Relaxed structures: P4/nmm WO3(001) on R-3 La4Ti3O12(10-14)

2 cells of WO3(001) on 1 of La4Ti3O12(10-14), with [100] along [1-210]; the film is strained by +4.7% and +1.8% in the plane and −2.6% along its normal. The learned potential PET-MAD placed the film on the substrate, for up to three pairs of terminations. DFT then relaxed up to 6 Å on each side of the interface, with the rest of the substrate held and the rest of the film rigid, and the same atoms of each slab alone.

The interface (20 La, 132 O, 15 Ti and 24 W atoms), relaxed in r2SCAN+rVV10:
191
Lattice="5.5496 0 0 0 10.8004 0 0 0 56" pbc="T T F"
O 5.124 5.248 6.608
La 5.199 3.057 7.103
O 4.414 0.734 7.636
Ti 5.392 6.598 7.795
O 5.278 8.518 7.755
O 1.58 10.659 7.93
La 2.609 8.466 8.461
O 1.194 3.181 8.635
Ti 5.471 10.429 8.635
O 1.391 6.423 8.665
O 4.096 3.354 9.052
O 4.173 6.457 9.101
La 2.748 1.23 9.487
O 0.038 1.12 9.936
O 3.855 9.797 9.869
Ti 0.077 3.112 10.211
O 1.105 9.56 10.317
La 2.774 5.04 10.444
O 0.352 4.849 10.842
O 2.547 7.534 10.829
La 0.008 7.34 11.03
O 1.744 2.701 11.218
Ti 2.744 9.196 11.559
O 4.412 2.777 11.721
O 2.99 0.451 12.018
La 5.545 0.202 12.155
O 4.01 6.045 12.527
O 4.377 8.87 12.48
Ti 2.775 2.246 12.759
O 1.173 6.421 13.038
O 1.539 9.247 12.991
La 0 4.16 13.338
O 2.454 4.064 13.406
O 1.229 1.687 13.82
Ti 2.775 6.063 13.926
O 4.001 2.016 14.267
La 0 7.913 14.552
O 5.183 10.452 14.626
O 3.141 7.691 14.761
La 2.775 10.23 14.834
O 4.324 5.327 15.12
Ti 0 1.28 15.461
O 1.546 5.656 15.566
La 2.775 3.184 16.048
O 0.32 3.279 15.98
O 1.602 0.922 16.349
O 1.236 8.897 16.396
Ti 0 5.097 16.628
O 4.314 1.298 16.859
O 3.948 9.273 16.907
La 2.775 7.011 17.207
O 5.229 6.916 17.275
O 4.004 4.538 17.689
Ti 0 8.914 17.795
O 1.226 4.868 18.135
La 2.775 10.764 18.421
O 2.409 2.503 18.495
O 0.366 10.543 18.629
La 0 2.282 18.703
O 1.549 8.179 18.988
Ti 2.775 4.132 19.329
O 4.321 8.508 19.435
O 3.095 6.13 19.849
La 0 6.035 19.917
O 4.377 3.773 20.217
O 4.01 0.948 20.265
Ti 2.775 7.949 20.496
O 1.548 4.177 20.719
O 1.148 1.255 20.774
O 2.505 9.755 21.123
La 5.546 9.905 21.111
O 1.234 7.452 21.601
Ti 2.748 0.912 21.657
O 4.003 7.771 22.029
La 5.503 2.843 22.182
O 5.207 5.352 22.284
O 2.862 2.559 22.422
La 2.745 5.167 22.832
O 4.467 0.464 22.906
Ti 5.48 6.963 23.097
O 1.639 0.227 23.354
La 2.78 8.873 23.841
O 0.077 8.952 23.956
O 1.259 3.846 24.218
O 4.144 3.76 24.227
O 1.474 6.787 24.209
O 4.301 6.685 24.46
Ti 5.399 10.711 24.607
La 2.665 1.809 24.751
O 0.212 1.742 25.265
O 3.753 10.517 25.277
Ti 5.449 3.588 25.386
La 0.194 7.45 26.149
O 0.699 10.091 26.423
O 3.212 8.006 26.499
O 3.719 2.898 26.667
O 0.341 4.948 26.664
O 1.945 1.157 28.01
O 4.666 0.857 28.219
O 1.676 6.607 28.226
W 3.194 7.596 28.246
W 3.423 2.14 28.271
O 4.476 6.325 28.273
O 4.963 8.897 28.356
W 0.617 10.237 28.358
O 2.089 3.845 28.514
O 2.144 9.276 28.52
W 0.601 4.788 28.575
O 4.95 3.509 28.761
O 3.273 2.317 30.192
O 3.318 7.802 30.203
O 0.561 10.586 30.194
O 0.587 5.312 30.329
W 3.318 2.157 31.992
W 3.319 7.555 31.982
O 1.95 1.04 32.099
O 4.682 1.022 32.075
O 1.905 3.726 32.111
O 4.733 3.738 32.09
O 1.95 6.44 32.099
O 4.682 6.422 32.075
O 1.905 9.127 32.111
O 4.733 9.138 32.09
W 0.544 4.863 32.266
W 0.544 10.263 32.266
O 3.323 2.409 33.971
O 0.555 5.12 34.049
O 3.323 7.809 33.971
O 0.555 10.521 34.049
W 3.317 2.164 35.75
W 3.317 7.564 35.75
O 1.95 1.04 35.917
O 4.682 1.022 35.893
O 1.905 3.726 35.928
O 4.733 3.738 35.908
O 1.95 6.44 35.917
O 4.682 6.422 35.893
O 1.905 9.127 35.928
O 4.733 9.138 35.908
W 0.544 4.863 36.084
W 0.544 10.263 36.084
O 3.323 2.409 37.789
O 3.323 7.809 37.789
O 0.555 5.12 37.867
O 0.555 10.521 37.867
W 3.317 2.164 39.568
W 3.317 7.564 39.568
O 1.95 1.04 39.735
O 4.682 1.022 39.711
O 1.905 3.726 39.746
O 4.733 3.738 39.725
O 1.95 6.44 39.735
O 4.682 6.422 39.711
O 1.905 9.127 39.746
O 4.733 9.138 39.725
W 0.544 4.863 39.902
W 0.544 10.263 39.902
O 3.323 2.409 41.607
O 3.323 7.809 41.607
O 0.555 5.12 41.685
O 0.555 10.521 41.685
W 3.317 2.164 43.386
W 3.317 7.564 43.386
O 4.682 1.022 43.529
O 4.733 3.738 43.543
O 4.682 6.422 43.529
O 4.733 9.138 43.543
O 1.95 1.04 43.552
O 1.905 3.726 43.564
O 1.95 6.44 43.552
O 1.905 9.127 43.564
W 0.544 4.863 43.72
W 0.544 10.263 43.72
O 3.344 2.494 45.425
O 3.344 7.894 45.425
O 0.537 5.12 45.492
O 0.537 10.52 45.492
W 3.33 2.321 47.16
W 3.33 7.721 47.16
O 1.99 1.147 47.437
O 1.99 6.547 47.437
O 4.668 1.149 47.454
O 4.668 6.55 47.454
O 1.965 3.776 47.553
O 4.683 3.78 47.571
O 1.965 9.176 47.553
O 4.683 9.18 47.571
W 0.553 4.971 47.688
W 0.553 10.371 47.688
O 0.563 5.244 49.357
O 0.563 10.644 49.357

The strained slab of P4/nmm WO3(001) alone (72 O and 24 W atoms), relaxed in r2SCAN+rVV10:
96
Lattice="5.5496 0 0 0 10.8004 0 0 0 38.4" pbc="T T F"
O 3.352 2.573 7.681
O 3.353 7.973 7.681
W 3.345 2.304 9.348
W 3.346 7.704 9.348
O 1.926 1.11 9.472
O 4.764 1.11 9.484
O 1.926 6.51 9.471
O 4.763 6.509 9.484
O 1.915 3.88 9.588
O 4.778 3.881 9.601
O 1.913 9.28 9.587
O 4.776 9.28 9.602
W 0.573 5.053 9.876
W 0.572 10.454 9.876
O 3.333 2.453 11.532
O 3.332 7.853 11.532
O 0.585 5.203 11.613
O 0.585 10.604 11.613
W 3.339 2.198 13.297
W 3.339 7.599 13.296
O 1.97 1.071 13.486
O 4.701 1.053 13.462
O 1.924 3.757 13.497
O 4.753 3.769 13.476
O 1.97 6.471 13.486
O 4.701 6.453 13.462
O 1.924 9.158 13.497
O 4.753 9.169 13.476
W 0.564 4.894 13.653
W 0.564 10.294 13.653
O 3.342 2.44 15.358
O 0.574 5.151 15.436
O 3.342 7.84 15.358
O 0.574 10.552 15.436
W 3.337 2.195 17.137
W 3.337 7.595 17.137
O 1.97 1.071 17.303
O 4.701 1.053 17.28
O 1.924 3.757 17.315
O 4.753 3.769 17.294
O 1.97 6.471 17.303
O 4.701 6.453 17.28
O 1.924 9.158 17.315
O 4.753 9.169 17.294
W 0.564 4.894 17.471
W 0.564 10.294 17.471
O 3.342 2.44 19.175
O 3.342 7.84 19.175
O 0.574 5.151 19.253
O 0.574 10.552 19.253
W 3.337 2.195 20.954
W 3.337 7.595 20.954
O 1.97 1.071 21.121
O 4.701 1.053 21.097
O 1.924 3.757 21.133
O 4.753 3.769 21.112
O 1.97 6.471 21.121
O 4.701 6.453 21.097
O 1.924 9.158 21.133
O 4.753 9.169 21.112
W 0.564 4.894 21.288
W 0.564 10.294 21.288
O 3.342 2.44 22.993
O 3.342 7.84 22.993
O 0.574 5.151 23.071
O 0.574 10.552 23.071
W 3.337 2.195 24.772
W 3.337 7.595 24.772
O 1.97 1.071 24.939
O 4.701 1.053 24.915
O 4.753 3.769 24.93
O 1.97 6.471 24.939
O 4.701 6.453 24.915
O 4.753 9.169 24.93
O 1.924 3.757 24.95
O 1.924 9.158 24.95
W 0.564 4.894 25.106
W 0.564 10.294 25.106
O 3.363 2.525 26.812
O 3.363 7.925 26.812
O 0.557 5.151 26.878
O 0.557 10.551 26.878
W 3.349 2.352 28.546
W 3.349 7.752 28.546
O 2.01 1.178 28.823
O 4.688 1.18 28.841
O 2.01 6.578 28.823
O 4.688 6.58 28.841
O 1.985 3.807 28.94
O 1.985 9.207 28.94
O 4.703 3.811 28.957
O 4.703 9.211 28.957
W 0.573 5.002 29.075
W 0.573 10.402 29.075
O 0.583 5.275 30.743
O 0.583 10.675 30.743

The interface (20 La, 132 O, 15 Ti and 24 W atoms), relaxed in r2SCAN+rVV10:
191
Lattice="5.5496 0 0 0 10.8004 0 0 0 57.6" pbc="T T F"
O 0.248 5.388 7.206
O 3.5 6.895 7.486
La 2.282 4.884 7.876
Ti 5.168 6.651 8.359
O 5.436 8.558 8.757
O 1.618 10.687 8.774
La 2.636 8.349 9.092
O 1.364 3.321 9.434
O 1.369 6.355 9.37
Ti 0.116 10.243 9.7
O 3.977 3.527 9.78
O 4.219 6.295 9.901
O 5.262 1.198 10.344
La 2.8 1.381 10.268
Ti 0.017 3.215 10.635
O 3.785 9.83 10.573
O 1.006 9.719 11.177
La 2.8 4.988 11.415
O 2.484 7.593 11.52
O 0.377 4.798 11.627
La 0.034 7.266 11.674
O 1.51 2.439 11.996
Ti 2.813 9.216 12.311
O 4.235 2.857 12.378
O 3.073 0.432 12.819
La 5.547 0.335 12.928
O 4.01 6.045 13.24
O 4.377 8.87 13.192
Ti 2.775 2.246 13.471
O 1.539 9.247 13.703
O 1.173 6.421 13.751
O 2.454 4.064 14.119
La 0 4.16 14.051
O 1.229 1.687 14.533
Ti 2.775 6.063 14.638
O 4.001 2.016 14.979
La 0 7.913 15.265
O 5.183 10.452 15.338
O 3.141 7.691 15.473
La 2.775 10.23 15.547
O 4.324 5.327 15.832
Ti 0 1.28 16.173
O 1.546 5.656 16.279
O 0.32 3.279 16.692
La 2.775 3.184 16.761
O 1.602 0.922 17.061
O 1.236 8.897 17.108
Ti 0 5.097 17.34
O 4.314 1.298 17.572
O 3.948 9.273 17.619
La 2.775 7.011 17.92
O 5.229 6.916 17.988
O 4.004 4.538 18.401
Ti 0 8.914 18.507
O 1.226 4.868 18.848
La 2.775 10.764 19.134
O 2.409 2.503 19.207
O 0.366 10.543 19.342
La 0 2.282 19.415
O 1.549 8.179 19.701
Ti 2.775 4.132 20.042
O 4.321 8.508 20.148
La 0 6.035 20.629
O 3.095 6.13 20.561
O 4.377 3.773 20.93
O 4.01 0.948 20.977
Ti 2.775 7.949 21.209
O 1.567 4.179 21.445
O 1.144 1.332 21.563
La 0.026 9.798 21.732
O 2.439 9.768 21.792
O 1.301 7.336 22.3
Ti 2.757 0.959 22.364
O 4.017 7.739 22.698
La 0.004 2.944 23.022
O 5.221 5.371 23.09
O 3.074 2.59 23.225
La 2.825 5.235 23.284
O 4.324 0.124 23.414
Ti 0.005 7.025 24.03
O 1.703 0.354 24.162
O 0.305 8.974 24.357
La 2.798 8.895 24.508
Ti 5.37 0.001 24.882
O 1.611 6.682 24.932
O 5.245 1.89 25.17
O 1.381 3.974 25.185
O 4.203 6.868 25.182
O 4.045 4.17 25.487
La 2.818 1.923 25.629
O 4.006 10.444 25.989
Ti 0.122 3.467 26.402
La 2.852 5.664 26.725
O 1.082 2.228 27.248
O 3.326 8.107 27.394
O 3.862 2.917 27.678
O 0.416 5.093 27.684
W 3.444 8.477 29.094
O 4.81 9.657 29.131
O 1.992 6.822 29.186
O 1.984 9.602 29.15
W 3.473 3.035 29.419
O 2.103 4.171 29.418
O 4.767 6.928 29.363
O 2.131 1.394 29.507
O 4.938 1.455 29.534
W 0.575 5.723 29.484
W 0.729 0.307 29.632
O 4.772 4.197 29.784
O 3.367 8.275 31.196
O 0.71 5.586 31.313
O 0.696 10.762 31.349
O 3.394 2.644 31.352
W 3.409 8.454 32.987
W 3.414 3.059 33.089
O 2.001 1.495 33.194
O 4.829 1.484 33.174
O 2.046 4.183 33.183
O 4.778 4.2 33.159
O 2.001 6.896 33.194
O 4.829 6.885 33.174
O 2.046 9.583 33.183
O 4.778 9.6 33.159
W 0.641 0.359 33.35
W 0.641 5.759 33.35
O 0.651 0.102 35.133
O 3.419 2.813 35.055
O 0.651 5.502 35.133
O 3.419 8.214 35.055
W 3.413 3.058 36.834
W 3.413 8.459 36.834
O 2.001 1.495 37.012
O 4.829 1.484 36.991
O 2.046 4.183 37.001
O 4.778 4.2 36.977
O 2.001 6.896 37.012
O 4.829 6.885 36.991
O 2.046 9.583 37.001
O 4.778 9.6 36.977
W 0.641 0.359 37.168
W 0.641 5.759 37.168
O 3.419 2.813 38.873
O 3.419 8.214 38.873
O 0.651 0.102 38.951
O 0.651 5.502 38.951
W 3.413 3.058 40.652
W 3.413 8.459 40.652
O 2.001 1.495 40.83
O 4.829 1.484 40.809
O 2.046 4.183 40.818
O 4.778 4.2 40.795
O 2.001 6.896 40.83
O 4.829 6.885 40.809
O 2.046 9.583 40.818
O 4.778 9.6 40.795
W 0.641 0.359 40.986
W 0.641 5.759 40.986
O 3.419 2.813 42.691
O 3.419 8.214 42.691
O 0.651 0.102 42.769
O 0.651 5.502 42.769
W 3.413 3.058 44.469
W 3.413 8.459 44.469
O 2.001 1.495 44.648
O 4.829 1.484 44.627
O 2.046 4.183 44.636
O 4.778 4.2 44.612
O 2.001 6.896 44.648
O 4.829 6.885 44.627
O 2.046 9.583 44.636
O 4.778 9.6 44.612
W 0.641 0.359 44.803
W 0.641 5.759 44.803
O 3.44 2.728 46.509
O 3.44 8.128 46.509
O 0.633 0.102 46.575
O 0.633 5.503 46.575
W 3.426 2.901 48.244
W 3.426 8.301 48.244
O 2.086 4.075 48.521
O 4.764 4.073 48.538
O 2.086 9.475 48.521
O 4.764 9.473 48.538
O 2.061 1.446 48.637
O 2.061 6.847 48.637
O 4.779 1.442 48.655
O 4.779 6.843 48.655
W 0.649 0.251 48.772
W 0.649 5.651 48.772
O 0.659 5.378 50.441
O 0.659 10.778 50.441
